Relaxed point defects in Ti3Sc9N13 (R3)

Each is one defect in a periodic cell, named by the atoms that it adds and removes. Nearby atoms may have rearranged, and its site needn't be the most stable one. Unless it was free, the lattice is the bulk crystal's, which may come from another functional.

One N vacancy (N51Sc36Ti12), relaxed in r2SCAN:
99
Lattice="5.6541 9.7931 0 -11.3081 0 0 5.6541 3.2644 10.2043" pbc="T T T"
Sc -5.24 1.512 0.041
Sc 0.83 2.917 0.009
Sc -4.344 4.496 0.032
Sc -3.54 7.599 0.002
Sc 2.683 9.07 0.021
Ti -8.327 0.756 0.101
Ti -2.185 2.199 0.079
Sc -7.364 3.768 0.055
Ti -6.453 6.814 0.095
N -3.729 2.75 1.147
N -6.166 5.187 1.141
N -7.061 1.851 1.155
N -2.217 8.847 1.245
N -1.842 0.628 1.29
N -9.838 1.273 1.279
N -0.89 3.455 1.251
N 2.252 4.314 1.326
N -3.041 5.698 1.319
N -0.003 6.528 1.267
N 3.107 7.287 1.261
N -5.279 7.879 1.287
N 0.804 9.578 1.315
Sc -0.452 1.749 2.513
Sc -4.823 6.172 2.54
Sc 4.347 8.541 2.508
Sc -3.922 9.294 2.54
Sc -3.543 1.079 2.554
Sc -8.605 2.523 2.556
Ti -2.671 4.046 2.64
Sc 0.412 4.777 2.59
Ti 3.461 5.45 2.619
Sc -1.727 7.018 2.557
Sc 1.304 7.763 2.591
Ti -0.821 10.112 2.625
N -1.403 5.113 3.705
N 1.922 6.016 3.707
N -0.546 8.44 3.74
N -5.286 1.354 3.832
N -2.218 2.315 3.801
N -7.502 3.9 3.832
N -4.189 4.541 3.832
N 4.77 6.725 3.807
N 5.655 9.788 3.827
N -2.548 10.541 3.811
N 0.816 3.027 3.872
N -3.398 7.59 3.882
N 2.601 8.956 3.875
Ti -2.049 8.675 5.045
Sc -6.969 1.984 5.096
Sc -3.92 2.773 5.073
Sc 2.115 4.355 5.101
Sc -6.106 4.99 5.065
Sc -2.964 5.805 5.107
Sc 5.986 7.969 5.075
Sc 0.863 9.48 5.116
Sc 3.936 10.306 5.144
Sc 6.925 11.095 5.093
Ti -0.834 3.568 5.195
Ti 2.96 7.318 5.18
N 4.253 8.381 6.25
N 5.153 11.707 6.246
N -2.537 4.025 6.347
N 2.606 2.397 6.432
N -5.65 3.268 6.363
N 0.366 4.621 6.384
N 3.437 5.566 6.354
N -4.852 6.335 6.417
N -1.878 7.2 6.367
N 1.466 7.81 6.38
N -0.923 9.995 6.364
N 2.241 10.837 6.421
Sc -1.285 5.255 7.637
Sc 1.732 6.038 7.628
Sc -0.465 8.29 7.619
Sc 0.848 2.913 7.652
Sc 3.936 3.808 7.696
Sc -4.348 4.482 7.698
Ti 4.85 6.818 7.726
Sc -3.52 7.503 7.721
Sc 2.7 9.051 7.658
Sc 0.435 11.311 7.695
Ti 3.491 11.976 7.739
Ti 8.724 10.634 7.791
N 5.145 5.192 8.797
N 9.916 11.671 8.82
N 1.933 12.548 8.808
N -0.893 3.454 8.902
N -3.048 5.725 8.949
N -0.003 6.528 8.91
N 3.109 7.291 8.906
N 6.041 7.883 8.929
N -2.225 8.848 8.882
N 3.821 10.422 8.931
N 7.135 11.074 8.939
N 2.251 4.317 8.976
N 0.8 9.586 8.972
Sc 4.362 8.532 10.169
Sc 7.396 9.303 10.164
Sc 5.218 11.544 10.176
